Relaxed point defects in In2AlGaAs4 (I-4)

Each is one defect in a periodic cell, named by the atoms that it adds and removes. Nearby atoms may have rearranged, and its site needn't be the most stable one. Unless it was free, the lattice is the bulk crystal's, which may come from another functional.

One interstitial As atom (Al6As25Ga6In12, charge +2, atomic moments summing to 0.5 μB), loosely relaxed in r2SCAN:
49
Lattice="2.9478 -8.8435 -5.8556 2.9478 8.8435 -5.8556 8.8435 -2.9478 5.8556" pbc="T T T"
In 5.891 -0.004 -11.704
In 5.916 -2.931 -8.812
As 7.361 -1.287 -7.356
As 4.428 -4.537 -7.343
As 4.421 1.335 -7.327
Al 5.796 -5.898 -5.872
In 8.882 -2.831 -5.903
Al 5.914 0.035 -5.889
In 2.97 2.967 -5.883
Al 5.885 5.893 -5.866
In 2.968 -2.958 -5.839
As 8.569 -6.168 -5.504
As 4.557 -7.365 -4.393
As 13.122 -4.417 -4.391
As 7.178 -4.311 -4.406
As 4.607 -1.457 -4.415
As 10.493 -1.448 -4.384
As 7.241 1.48 -4.418
As 4.564 4.435 -4.416
Ga 5.899 -8.816 -2.955
Ga 11.822 -2.93 -2.956
In 2.842 -0.121 -3.016
In 8.874 0.041 -2.958
Ga 5.932 2.979 -3.015
In 2.939 -5.886 -2.935
Ga 5.796 -2.856 -2.827
In 8.849 -5.865 -2.679
As 4.39 1.604 -1.584
As 7.441 -1.639 -1.51
As 10.334 1.632 -1.475
As 7.387 4.296 -1.484
As 10.301 -10.181 -1.44
As 7.338 -7.542 -1.424
As 4.408 -4.279 -1.445
As 10.393 -4.212 -1.42
As 1.449 -1.642 -1.446
Al 8.861 -8.833 0.012
In 5.905 -5.872 0.014
Al 8.858 -2.949 0.011
In 5.904 -0.193 -0.012
Al 8.898 2.97 -0.033
As 7.545 -4.419 1.447
As 10.176 -1.435 1.446
As 10.176 -7.353 1.461
As 4.241 -1.495 1.48
As 7.592 1.444 1.468
Ga 8.845 -5.898 2.913
In 5.931 -2.945 2.894
Ga 8.904 -0.102 3.032

One interstitial As atom (Al6As25Ga6In12, charge -2, atomic moments summing to 0.5 μB), loosely relaxed in r2SCAN:
49
Lattice="2.9478 -8.8435 -5.8556 2.9478 8.8435 -5.8556 8.8435 -2.9478 5.8556" pbc="T T T"
In 5.928 -2.949 -8.821
As 4.43 -4.574 -7.392
As 4.423 1.306 -7.352
As 7.407 -1.336 -7.33
Al 5.856 -5.916 -5.91
In 8.897 -2.987 -5.866
Al 5.937 0.022 -5.89
In 2.92 2.839 -5.775
In 8.805 3.024 -5.807
Al 5.902 5.856 -5.839
As 7.106 -4.366 -4.485
As 4.592 -1.527 -4.541
As 4.543 -7.382 -4.428
As 13.119 -4.482 -4.447
As 10.485 -1.447 -4.418
As 7.226 1.488 -4.37
As 4.597 4.374 -4.381
As 10.234 -7.036 -4
In 2.904 -5.882 -2.976
Ga 11.798 -2.976 -2.992
Ga 5.814 -2.947 -3.039
Ga 5.895 -8.837 -2.949
In 8.888 0.036 -2.851
Ga 5.921 2.944 -2.886
In 8.86 5.845 -2.905
In 8.556 -5.609 -2.761
In 3.363 -0.218 -2.691
As 7.218 -1.632 -1.572
As 10.532 1.76 -1.611
As 10.331 -10.147 -1.51
As 4.387 -4.274 -1.511
As 1.545 -1.659 -1.46
As 7.279 -7.48 -1.413
As 10.238 -4.067 -1.429
As 7.45 4.18 -1.408
As 4.55 1.638 -1.327
In 11.744 -5.839 -0.185
Al 8.842 -8.818 -0.062
Al 8.915 -2.58 0.066
Al 8.853 2.683 0.073
In 6.033 0.098 0.205
As 8.977 0.016 0.355
As 10.21 -7.32 1.338
As 7.577 -4.266 1.345
As 4.295 -1.486 1.479
As 10.514 -1.813 1.849
Ga 8.931 -5.764 2.741
Ga 8.902 -0.027 2.819
In 8.839 -2.978 5.788

One interstitial Ga atom (Al6As24Ga7In12, charge +3), relaxed in r2SCAN:
49
Lattice="2.9478 -8.8435 -5.8556 2.9478 8.8435 -5.8556 8.8435 -2.9478 5.8556" pbc="T T T"
Ga 8.837 0.003 -8.776
In 5.914 -2.915 -8.744
As 4.453 -4.537 -7.287
As 7.39 -1.303 -7.298
As 4.466 1.321 -7.34
In 8.868 -2.918 -5.873
Al 5.92 0.012 -5.872
In 2.961 -8.806 -5.81
Al 5.883 -5.885 -5.838
In 2.95 -2.957 -5.84
In 3.155 2.965 -5.823
As 4.605 -7.362 -4.379
As 7.244 -4.39 -4.425
As 4.583 -1.451 -4.42
As 10.515 -1.492 -4.409
As 7.207 1.517 -4.417
As 13.158 -4.389 -4.348
As 4.622 4.486 -4.336
In 8.869 0.021 -3.111
Ga 5.841 -2.986 -3.011
In 3.007 -5.886 -2.918
Ga 11.813 -2.932 -2.922
Ga 5.951 2.985 -2.924
In 8.745 -5.807 -2.836
In 3.048 -0.067 -2.841
As 7.388 -7.548 -1.462
As 10.361 -4.267 -1.458
As 4.42 1.696 -1.485
As 10.318 -10.177 -1.425
As 4.46 -4.245 -1.441
As 1.452 -1.607 -1.434
As 7.384 -1.594 -1.416
As 10.343 1.627 -1.41
As 7.39 4.292 -1.447
Ga 8.866 0.02 -0.096
Al 8.867 -8.835 0.004
In 5.928 -5.904 -0.024
Al 8.842 -3.043 0.018
Al 2.971 -2.931 -0.007
In 5.73 0.011 0.034
Al 8.879 3.065 0.029
As 10.201 -7.396 1.475
As 7.499 -4.444 1.484
As 4.254 -1.502 1.52
As 10.155 -1.444 1.472
As 7.552 1.471 1.473
Ga 8.949 -5.849 2.842
In 5.92 -2.942 2.955
Ga 8.854 0.011 3.064

One interstitial Ga atom (Al6As24Ga7In12, charge +1), relaxed in r2SCAN:
49
Lattice="2.9478 -8.8435 -5.8556 2.9478 8.8435 -5.8556 8.8435 -2.9478 5.8556" pbc="T T T"
In 5.898 -0.014 -11.683
In 6.007 -2.781 -8.595
As 4.551 1.237 -7.408
As 4.364 -4.546 -7.296
As 7.502 -1.227 -7.197
In 3.093 2.813 -6.013
Al 5.881 -5.874 -5.864
Al 5.857 5.909 -5.86
In 8.886 -2.954 -5.777
Al 5.931 0.015 -5.796
Al 11.749 0.022 -5.821
As 4.577 -7.355 -4.41
As 7.176 -4.385 -4.386
As 13.105 -4.418 -4.361
As 4.552 -1.44 -4.384
As 7.213 1.526 -4.359
As 4.532 4.435 -4.383
As 10.463 -1.445 -4.331
In 2.984 -5.852 -2.968
In 8.796 5.898 -2.953
Ga 5.924 -8.789 -2.939
In 8.79 -5.833 -2.893
Ga 5.859 -2.917 -2.917
Ga 11.771 -2.947 -2.92
In 2.928 0.025 -2.911
In 8.809 0.018 -2.903
Ga 5.86 2.966 -2.925
As 1.453 -1.607 -1.467
As 7.332 -1.599 -1.451
As 10.341 1.622 -1.472
As 4.397 1.657 -1.462
As 7.331 4.297 -1.471
As 10.22 -10.232 -1.38
As 7.363 -7.489 -1.44
As 4.4 -4.248 -1.446
As 10.296 -4.229 -1.443
In 5.878 -5.868 0.007
In 11.755 -5.849 0.026
Al 8.803 -2.919 -0.004
In 5.84 0.01 -0.012
Al 8.792 2.978 -0.038
As 10.152 -7.352 1.468
As 7.5 -4.395 1.464
As 4.232 -1.459 1.461
As 10.146 -1.448 1.46
Ga 10.349 1.445 1.514
As 7.423 1.509 1.48
Ga 8.835 -5.867 2.906
Ga 8.673 -0.07 3.017

One interstitial Al atom (Al7As24Ga6In12, charge +3), relaxed in r2SCAN:
49
Lattice="2.9478 -8.8435 -5.8556 2.9478 8.8435 -5.8556 8.8435 -2.9478 5.8556" pbc="T T T"
In 5.912 -2.92 -8.756
Ga 8.838 0.003 -8.777
As 4.474 1.312 -7.35
As 4.45 -4.531 -7.284
As 7.392 -1.313 -7.307
In 8.871 -2.927 -5.881
Al 5.925 0.005 -5.878
In 2.96 -8.804 -5.811
Al 5.886 -5.874 -5.832
In 2.948 -2.954 -5.824
In 3.162 2.947 -5.833
As 4.606 -7.359 -4.382
As 7.248 -4.38 -4.412
As 13.151 -4.395 -4.359
As 10.517 -1.498 -4.422
As 4.585 -1.442 -4.412
As 7.209 1.512 -4.425
As 4.618 4.479 -4.347
In 8.869 0.01 -3.124
Ga 5.845 -2.97 -2.992
In 3.011 -5.882 -2.92
Ga 11.81 -2.936 -2.928
Ga 5.946 2.976 -2.933
In 8.75 -5.808 -2.828
In 3.036 -0.064 -2.833
As 7.382 -7.545 -1.459
As 10.364 -4.268 -1.454
As 4.417 1.702 -1.482
As 7.39 4.289 -1.463
As 10.321 -10.173 -1.434
As 4.46 -4.242 -1.44
As 1.45 -1.611 -1.427
As 7.413 -1.564 -1.402
As 10.312 1.586 -1.401
Al 8.856 0.02 -0.054
Al 8.868 -8.832 0.001
In 5.926 -5.9 -0.022
Al 8.858 -3.04 0.022
Al 2.97 -2.932 -0.006
In 5.728 0.03 0.035
Al 8.867 3.06 0.019
As 10.193 -7.395 1.483
As 7.504 -4.442 1.485
As 4.258 -1.496 1.512
As 10.17 -1.442 1.466
As 7.544 1.482 1.469
Ga 8.935 -5.856 2.863
In 5.921 -2.938 2.946
Ga 8.859 0.016 3.061

One interstitial In atom (Al6As24Ga6In13, charge +3), loosely relaxed in r2SCAN:
49
Lattice="2.9478 -8.8435 -5.8556 2.9478 8.8435 -5.8556 8.8435 -2.9478 5.8556" pbc="T T T"
Ga 8.836 0.004 -8.78
In 5.915 -2.907 -8.742
As 4.469 -4.543 -7.29
As 7.386 -1.293 -7.299
As 4.454 1.322 -7.337
In 2.955 -2.965 -5.859
In 8.858 -2.912 -5.875
Al 5.91 0.013 -5.874
In 2.966 -8.804 -5.817
Al 5.889 -5.898 -5.842
In 3.171 2.974 -5.81
As 4.602 -7.362 -4.38
As 7.242 -4.402 -4.436
As 4.581 -1.465 -4.434
As 10.515 -1.491 -4.422
As 7.188 1.526 -4.425
As 13.163 -4.371 -4.339
As 4.63 4.492 -4.32
In 8.861 0.026 -3.155
Ga 5.81 -3.024 -3.045
In 2.994 -5.895 -2.92
Ga 11.803 -2.924 -2.919
Ga 5.951 2.986 -2.911
In 8.721 -5.791 -2.813
In 3.091 -0.094 -2.815
As 7.373 -7.544 -1.455
As 10.359 -4.268 -1.457
As 7.333 -1.657 -1.463
As 4.435 1.689 -1.473
As 10.317 -10.173 -1.422
As 4.444 -4.257 -1.448
As 1.468 -1.608 -1.427
As 10.386 1.7 -1.449
As 7.385 4.305 -1.443
In 8.877 0.009 -0.117
Al 8.863 -8.828 -0.002
In 5.913 -5.905 -0.023
Al 8.839 -3.064 0.02
Al 2.972 -2.939 -0.004
Al 8.879 3.098 0.036
In 5.731 0.014 0.054
As 10.211 -7.394 1.46
As 7.492 -4.448 1.484
As 4.252 -1.507 1.523
As 10.201 -1.51 1.544
As 7.523 1.534 1.536
Ga 8.986 -5.825 2.817
In 5.923 -2.939 2.96
Ga 8.86 0.01 3.074

One interstitial In atom (Al6As24Ga6In13, charge +1), relaxed in r2SCAN:
49
Lattice="2.9478 -8.8435 -5.8556 2.9478 8.8435 -5.8556 8.8435 -2.9478 5.8556" pbc="T T T"
In 6.05 -2.738 -8.538
As 4.624 1.174 -7.476
As 4.375 -4.569 -7.287
As 7.576 -1.206 -7.166
In 3.152 2.744 -6.112
Al 5.907 -5.888 -5.876
In 8.918 -2.975 -5.774
Al 5.959 0.001 -5.799
Al 11.755 0.004 -5.823
In 2.974 8.806 -5.835
As 4.611 -7.375 -4.432
As 7.194 -4.397 -4.396
As 13.12 -4.428 -4.376
As 4.573 -1.456 -4.4
As 7.217 1.523 -4.367
As 4.553 4.422 -4.404
As 10.475 -1.456 -4.328
Ga 5.959 -8.796 -2.953
In 3.019 -5.861 -3.008
In 8.802 5.876 -2.981
In 8.804 -5.849 -2.908
Ga 11.786 -2.967 -2.943
Ga 5.876 -2.93 -2.931
In 2.94 -0.005 -2.929
In 8.804 -0.001 -2.924
Ga 5.856 2.955 -2.944
As 4.414 -4.264 -1.467
As 10.316 -4.248 -1.462
As 1.458 -1.632 -1.49
As 7.342 -1.615 -1.463
As 4.402 1.641 -1.487
As 10.344 1.604 -1.516
As 7.326 4.288 -1.502
As 10.204 -10.279 -1.367
As 7.385 -7.499 -1.447
Al 8.783 2.976 -0.077
In 5.883 -5.889 -0.01
In 11.771 -5.861 0.016
Al 2.92 -2.95 -0.029
Al 8.814 -2.947 -0.031
In 5.843 -0.004 -0.034
As 10.169 -7.366 1.45
As 7.507 -4.413 1.438
As 4.241 -1.476 1.439
As 10.167 -1.498 1.43
In 10.417 1.407 1.5
As 7.413 1.49 1.46
Ga 8.837 -5.889 2.876
Ga 8.648 -0.128 3.022

One interstitial In atom (Al6As24Ga6In13, charge +2, atomic moments summing to 0.6 μB), relaxed in r2SCAN:
49
Lattice="2.9478 -8.8435 -5.8556 2.9478 8.8435 -5.8556 8.8435 -2.9478 5.8556" pbc="T T T"
In 6.067 -2.735 -8.538
As 4.609 1.175 -7.474
As 4.389 -4.562 -7.299
As 7.567 -1.194 -7.178
In 3.142 2.737 -6.114
Al 5.912 -5.901 -5.878
In 8.897 -2.972 -5.769
Al 5.951 0.003 -5.791
Al 11.756 0.016 -5.826
In 2.99 8.801 -5.841
As 4.596 -7.369 -4.427
As 13.116 -4.459 -4.397
As 7.19 -4.408 -4.395
As 4.573 -1.466 -4.404
As 7.23 1.521 -4.372
As 4.526 4.422 -4.409
As 10.481 -1.461 -4.343
Ga 5.964 -8.781 -2.963
In 3.013 -5.854 -2.996
In 8.817 -5.842 -2.905
Ga 11.774 -2.983 -2.946
Ga 5.866 -2.943 -2.93
In 2.963 0 -2.929
In 8.801 -0.018 -2.922
Ga 5.851 2.938 -2.944
As 7.394 -7.493 -1.456
As 4.411 -4.266 -1.453
As 10.313 -4.241 -1.455
As 1.472 -1.62 -1.495
As 7.341 -1.63 -1.471
As 4.413 1.63 -1.475
As 10.336 1.603 -1.491
As 7.303 4.311 -1.522
As 10.208 -10.281 -1.358
Al 8.745 2.996 -0.112
In 5.897 -5.884 -0.014
In 11.757 -5.855 0.016
Al 2.921 -2.937 -0.032
Al 8.807 -2.942 -0.028
In 5.857 -0.026 -0.041
As 7.517 -4.416 1.45
As 4.244 -1.473 1.444
As 10.16 -1.478 1.449
As 10.166 -7.366 1.459
In 10.412 1.411 1.506
As 7.447 1.477 1.456
Ga 8.855 -5.878 2.895
In 5.863 -2.962 2.868
Ga 8.651 -0.133 3.045

Ga in place of one As atom (Al6As23Ga7In12, charge -1, atomic moments summing to 0.6 μB), relaxed in r2SCAN:
48
Lattice="2.9478 -8.8435 -5.8556 2.9478 8.8435 -5.8556 8.8435 -2.9478 5.8556" pbc="T T T"
In 5.912 -2.975 -8.814
In 5.899 2.96 -8.744
As 7.351 -1.342 -7.355
As 4.383 1.307 -7.355
As 4.416 -4.57 -7.323
In 8.826 -2.926 -5.864
Al 5.863 -0.021 -5.902
In 2.989 2.949 -5.85
Al 5.86 -5.893 -5.827
In 8.852 2.845 -5.762
Ga 7.098 1.48 -4.461
As 4.558 -7.367 -4.368
As 7.212 -4.41 -4.398
As 13.12 -4.415 -4.394
As 4.545 -1.499 -4.42
As 10.436 -1.442 -4.414
As 4.625 4.386 -4.379
In 8.851 -5.898 -2.958
Ga 11.761 -2.927 -2.964
In 8.837 0.119 -2.953
Ga 5.91 -8.853 -2.925
Ga 5.886 -2.94 -2.928
In 2.98 0.004 -2.925
Ga 5.954 2.858 -2.852
In 8.862 5.862 -2.936
As 10.335 -10.184 -1.468
As 7.405 -7.516 -1.492
As 10.314 -4.265 -1.486
As 1.507 -1.632 -1.459
As 7.388 -1.59 -1.491
As 4.473 -4.286 -1.436
As 4.385 1.637 -1.399
As 10.36 1.656 -1.442
As 7.368 4.291 -1.427
Al 8.844 -8.856 -0.029
In 11.76 -5.91 -0.002
Al 2.977 -2.974 0.001
Al 8.863 -2.921 -0.023
In 0.023 -0.009 0
In 5.898 -0.007 0
Al 8.862 2.967 -0.006
As 7.561 -4.4 1.425
As 7.543 1.475 1.442
As 10.157 -7.39 1.464
As 4.287 -1.487 1.47
As 10.193 -1.468 1.457
Ga 8.86 -5.873 2.914
Ga 8.851 -0.007 2.916

In in place of one As atom (Al6As23Ga6In13, charge -2), loosely relaxed in r2SCAN:
48
Lattice="2.9478 -8.8435 -5.8556 2.9478 8.8435 -5.8556 8.8435 -2.9478 5.8556" pbc="T T T"
In 5.884 -2.964 -8.834
In 5.89 2.96 -8.726
As 7.351 -1.367 -7.381
As 4.368 1.289 -7.375
As 4.409 -4.568 -7.32
Al 5.832 -0.067 -5.974
Al 11.78 -0.019 -5.876
Al 5.848 -5.898 -5.819
In 8.836 -2.907 -5.843
In 8.862 2.941 -5.806
In 3.035 2.961 -5.829
As 4.542 -7.368 -4.358
As 7.203 -4.405 -4.396
As 13.113 -4.431 -4.418
As 4.532 -1.494 -4.442
As 10.478 -1.479 -4.399
In 7.125 1.431 -4.413
As 4.598 4.467 -4.371
In 8.852 -5.901 -2.964
Ga 11.772 -2.956 -2.993
Ga 5.913 -8.851 -2.925
Ga 5.886 -2.909 -2.938
In 2.989 0.021 -2.927
In 8.858 0.012 -2.932
Ga 11.791 2.934 -2.906
Ga 5.9 2.969 -2.876
In 8.858 5.863 -2.932
As 10.332 -10.171 -1.471
As 7.407 -7.508 -1.491
As 10.319 -4.277 -1.485
As 4.458 -4.237 -1.469
As 1.508 -1.617 -1.469
As 7.403 -1.661 -1.431
As 10.371 1.599 -1.414
As 4.382 1.663 -1.395
As 7.363 4.311 -1.408
In 11.743 -5.926 0.014
Al 8.877 -2.951 0.016
Al 2.972 -2.941 -0.004
In 0.016 -0.008 -0.006
In 5.919 0.002 -0.031
Al 8.872 2.949 -0.034
As 7.55 1.478 1.433
As 10.143 -7.405 1.475
As 7.59 -4.406 1.471
As 4.303 -1.466 1.458
As 10.212 -1.456 1.453
Ga 8.857 -0.007 2.909

In in place of one As atom (Al6As23Ga6In13, charge -1, atomic moments summing to 0.6 μB), loosely relaxed in r2SCAN:
48
Lattice="2.9478 -8.8435 -5.8556 2.9478 8.8435 -5.8556 8.8435 -2.9478 5.8556" pbc="T T T"
In 5.901 -2.991 -8.838
In 5.894 2.964 -8.739
As 7.344 -1.365 -7.392
As 4.353 1.307 -7.39
As 4.41 -4.57 -7.326
Al 5.787 -0.09 -5.994
In 8.805 -2.905 -5.852
Al 5.834 -5.891 -5.812
In 3.014 2.939 -5.83
In 7.096 1.469 -4.467
As 4.541 -7.369 -4.361
As 7.205 -4.411 -4.403
As 13.121 -4.417 -4.401
As 4.518 -1.513 -4.438
As 10.432 -1.444 -4.417
As 4.641 4.388 -4.374
In 8.862 -5.895 -2.979
Ga 11.748 -2.936 -2.991
Ga 5.907 -8.849 -2.933
Ga 5.885 -2.927 -2.95
In 2.979 0.003 -2.929
In 8.901 0.064 -2.854
Ga 5.899 2.93 -2.751
As 10.334 -10.184 -1.466
As 7.428 -7.519 -1.521
As 4.475 -4.26 -1.461
As 10.312 -4.267 -1.494
As 1.516 -1.633 -1.455
As 7.383 -1.619 -1.464
As 4.357 1.631 -1.366
As 10.396 1.657 -1.404
As 7.377 4.324 -1.389
Al 8.839 -8.857 -0.031
In 5.985 -5.919 0.023
In 11.736 -5.926 -0.008
Al 2.99 -2.968 0.001
Al 8.88 -2.923 -0.012
In 0.022 -0.013 -0.006
In 5.906 -0.006 0.004
Al 8.871 2.965 -0.003
As 7.596 -4.381 1.449
As 7.555 1.472 1.435
As 10.145 -7.399 1.467
As 4.292 -1.483 1.47
As 10.202 -1.461 1.461
Ga 8.869 -5.88 2.924
In 5.916 -2.977 2.919
Ga 8.851 -0.01 2.919

As in place of one Al atom (Al15As65Ga16In32, charge +2), relaxed in r2SCAN:
128
Lattice="0 -11.7913 -11.7113 -11.7913 0 -11.7113 11.7913 0 -11.7113" pbc="T T T"
As -1.472 -10.44 -30.757
As -4.603 -10.3 -27.817
As 1.346 -10.307 -27.799
As -1.326 -7.357 -27.82
In -2.992 -11.721 -26.322
Ga -0.068 -8.823 -26.324
As -7.383 -10.163 -24.885
As -1.488 -10.159 -24.853
As 4.417 -10.158 -24.89
As -4.417 -7.518 -24.883
As 1.492 -7.543 -24.909
As -1.475 -4.268 -24.886
In -5.902 -11.777 -23.426
In 0.001 -11.787 -23.404
Al 2.944 -8.853 -23.412
Al -2.964 -8.827 -23.397
In -0.006 -5.906 -23.44
Al -2.953 -2.961 -23.423
Al 2.942 -2.94 -23.414
As -10.164 -10.321 -21.985
As -4.268 -10.327 -21.956
As 1.632 -10.324 -21.953
As -7.52 -7.354 -21.96
As -1.622 -7.362 -21.955
As 4.268 -7.363 -21.97
As -4.265 -4.431 -21.959
As 1.637 -4.437 -21.961
As -1.617 -1.468 -21.984
As 7.543 -10.32 -21.942
Ga -2.942 -11.783 -20.481
Ga -8.815 -11.718 -20.503
In -5.88 -8.822 -20.515
In 0 -8.845 -20.498
In 5.885 -8.85 -20.506
Ga -2.957 -5.906 -20.492
Ga 2.95 -5.907 -20.486
In -0.054 -2.994 -20.537
Ga -2.966 -0.071 -20.505
As -7.337 -10.459 -19.025
As -1.462 -10.469 -19.026
As 4.427 -10.469 -19.031
As -10.322 -7.186 -19.026
As -4.427 -7.213 -19.02
As 1.472 -7.219 -19.029
As 7.361 -7.215 -19.045
As -7.361 -4.571 -19.023
As -1.465 -4.597 -19.021
As 4.439 -4.575 -19.044
As 1.483 -1.35 -19.047
As -4.447 -1.326 -19.025
Al -5.871 -11.786 -17.559
Al 0.002 -11.788 -17.557
In -8.808 -8.804 -17.629
In -2.94 -8.843 -17.58
In 2.946 -8.847 -17.574
Al -5.894 -5.892 -17.556
Al 0.008 -5.914 -17.555
In -2.978 -2.978 -17.624
As 0.005 0 -17.569
In 8.809 -8.809 -17.523
Al 5.9 -5.895 -17.55
In 2.991 -2.981 -17.521
As -4.566 -10.305 -16.105
As 1.322 -10.309 -16.106
As -7.217 -7.375 -16.091
As -1.314 -7.381 -16.103
As 4.573 -7.377 -16.11
As -10.471 -4.406 -16.104
As -4.568 -4.411 -16.09
As 1.333 -4.43 -16.106
As 7.225 -4.411 -16.11
As -7.218 -1.483 -16.106
As -1.341 -1.475 -16.084
As 4.61 -1.486 -16.105
In 2.947 -11.788 -14.655
In -8.846 -5.879 -14.65
Ga -5.881 -8.844 -14.634
Ga 0.009 -8.845 -14.635
Ga 5.88 -8.826 -14.619
In -2.939 -5.907 -14.649
In 2.965 -5.905 -14.632
In 8.832 -5.883 -14.633
Ga 0.077 -2.961 -14.612
Ga 5.917 -2.961 -14.619
Ga -5.904 -2.943 -14.632
In 2.997 -0.061 -14.614
As -1.479 -10.159 -13.18
As -4.408 -7.523 -13.166
As 1.48 -7.519 -13.175
As -7.377 -4.264 -13.165
As 4.42 -4.266 -13.171
As -1.485 -4.241 -13.198
As -10.305 -1.629 -13.18
As -4.412 -1.627 -13.178
As 7.389 -1.624 -13.175
As 1.493 -1.621 -13.142
In 0.004 -11.789 -11.752
Al -2.936 -8.848 -11.704
Al 2.959 -8.825 -11.711
In -5.893 -5.894 -11.723
In 0.01 -5.881 -11.731
In 5.898 -5.892 -11.719
Al 2.969 -2.955 -11.687
Al -2.938 -2.933 -11.702
In 5.908 -0.009 -11.717
As -1.629 -7.352 -10.25
As -4.261 -4.425 -10.261
As 1.626 -4.422 -10.248
As -7.534 -1.469 -10.23
As -1.628 -1.461 -10.242
As 4.275 -1.457 -10.244
In 0.063 -8.795 -8.829
Ga -2.943 -5.882 -8.777
Ga 2.961 -5.877 -8.786
In 5.886 -2.962 -8.803
In -5.876 -2.941 -8.794
In 0.004 -2.939 -8.789
Ga 2.947 -0.003 -8.769
As -1.467 -4.567 -7.321
As -4.422 -1.317 -7.319
As 1.465 -1.316 -7.315
In -2.941 -2.94 -5.863
In 2.945 -2.943 -5.87
Al -0.004 -5.871 -5.846
Al 5.877 0 -5.848
As -1.316 -1.479 -4.396
Ga -0.002 -2.943 -2.924
In -2.94 0 -2.943

As in place of one Ga atom (Al16As65Ga15In32, charge +2), relaxed in r2SCAN:
128
Lattice="0 -11.7913 -11.7113 -11.7913 0 -11.7113 11.7913 0 -11.7113" pbc="T T T"
As -1.463 -10.467 -30.763
As -4.595 -10.314 -27.804
As 1.357 -10.315 -27.827
As -1.351 -7.371 -27.824
As 0.004 -8.844 -26.35
As -7.383 -10.164 -24.882
As -1.477 -10.187 -24.868
As 4.44 -10.166 -24.885
As -4.437 -7.516 -24.885
As 1.481 -7.495 -24.872
As -1.488 -4.238 -24.889
In -5.908 -11.787 -23.431
Al 2.967 -8.908 -23.398
Al -2.963 -8.774 -23.397
Al 8.85 -8.846 -23.415
In -0.065 -5.85 -23.396
Al 2.943 -2.94 -23.414
As -10.158 -10.329 -21.967
As -4.242 -10.332 -21.987
As 7.526 -10.322 -21.961
As -7.521 -7.364 -21.961
As 4.248 -7.354 -21.984
As -4.268 -4.425 -21.959
As 1.632 -4.435 -21.963
As -1.622 -1.459 -21.962
As 1.633 -10.329 -21.93
As -1.627 -7.354 -21.931
Ga -8.846 -11.785 -20.489
Ga -2.937 -11.784 -20.484
In 5.887 -8.853 -20.512
In -5.881 -8.832 -20.515
In 0.002 -8.841 -20.478
Ga -8.827 -5.885 -20.496
Ga -2.959 -5.876 -20.47
Ga 2.944 -5.902 -20.481
Ga 8.854 -5.905 -20.486
In -0.007 -2.938 -20.497
As -10.322 -7.217 -19.051
As -7.354 -10.473 -19.032
As -1.464 -10.471 -19.024
As 4.43 -10.469 -19.023
As -4.425 -7.217 -19.025
As 1.468 -7.214 -19.021
As 7.361 -7.214 -19.028
As -7.356 -4.574 -19.027
As -1.46 -4.571 -19.024
As 4.434 -4.58 -19.036
As -4.43 -1.319 -19.026
As 1.475 -1.303 -19.008
Al -5.883 -11.784 -17.558
Al 0.006 -11.785 -17.554
In 8.8 -8.908 -17.61
In -8.792 -8.779 -17.614
In -2.94 -8.837 -17.574
In 2.944 -8.848 -17.573
Al -11.728 -5.877 -17.572
Al -5.881 -5.882 -17.563
Al -0.002 -5.898 -17.553
Al 5.888 -5.902 -17.556
In -2.959 -2.957 -17.586
In 2.946 -2.962 -17.58
Al -5.904 -0.012 -17.56
Al -0.059 -0.018 -17.574
As -4.565 -10.309 -16.108
As 1.321 -10.307 -16.102
As -7.188 -7.373 -16.096
As -1.316 -7.38 -16.102
As 4.571 -7.378 -16.107
As -10.467 -4.391 -16.103
As -4.569 -4.412 -16.097
As 1.326 -4.42 -16.107
As 7.215 -4.406 -16.121
As -7.214 -1.484 -16.096
As -1.318 -1.503 -16.102
As 4.58 -1.486 -16.122
In 2.946 -11.789 -14.653
In -8.806 -5.852 -14.7
In -2.94 -5.898 -14.652
In -2.977 -0.043 -14.696
In -2.941 -11.785 -14.645
Ga -5.864 -8.846 -14.63
Ga 0.003 -8.843 -14.629
Ga 5.871 -8.842 -14.63
In 2.946 -5.902 -14.644
In 8.801 -5.856 -14.592
Ga 0.004 -2.973 -14.632
Ga -5.892 -2.95 -14.627
Ga 5.897 -2.946 -14.62
In 2.995 -0.036 -14.592
As -1.479 -10.161 -13.173
As -4.403 -7.522 -13.171
As 1.483 -7.525 -13.173
As -7.373 -4.272 -13.156
As -1.479 -4.272 -13.17
As 4.413 -4.271 -13.177
As 1.492 -1.653 -13.177
As -10.308 -1.622 -13.172
As -4.413 -1.625 -13.156
As 7.38 -1.62 -13.177
In -0.001 -11.787 -11.726
Al 2.947 -8.839 -11.704
In -5.878 -5.9 -11.719
In 0.006 -5.9 -11.726
In 5.884 -5.879 -11.705
Al -2.938 -2.955 -11.701
Al 2.962 -2.96 -11.691
Al 8.831 -2.932 -11.692
In 0.07 -0.042 -11.683
In 5.909 -0.012 -11.705
As -1.625 -7.36 -10.253
As 1.628 -4.435 -10.25
As -1.625 -1.46 -10.251
As -4.26 -4.431 -10.241
As -7.524 -1.466 -10.243
As 4.272 -1.468 -10.246
In 0.005 -8.843 -8.821
In 0.013 -2.957 -8.784
In -5.893 -2.948 -8.794
In 5.898 -2.946 -8.789
Ga 2.963 -0.017 -8.758
Ga 8.832 -0.01 -8.784
As -1.469 -4.592 -7.296
As -4.428 -1.314 -7.326
As 1.464 -1.321 -7.311
In -2.942 -2.933 -5.869
In 2.965 -2.936 -5.875
As -1.321 -1.474 -4.398
Ga 0.001 -2.921 -2.923
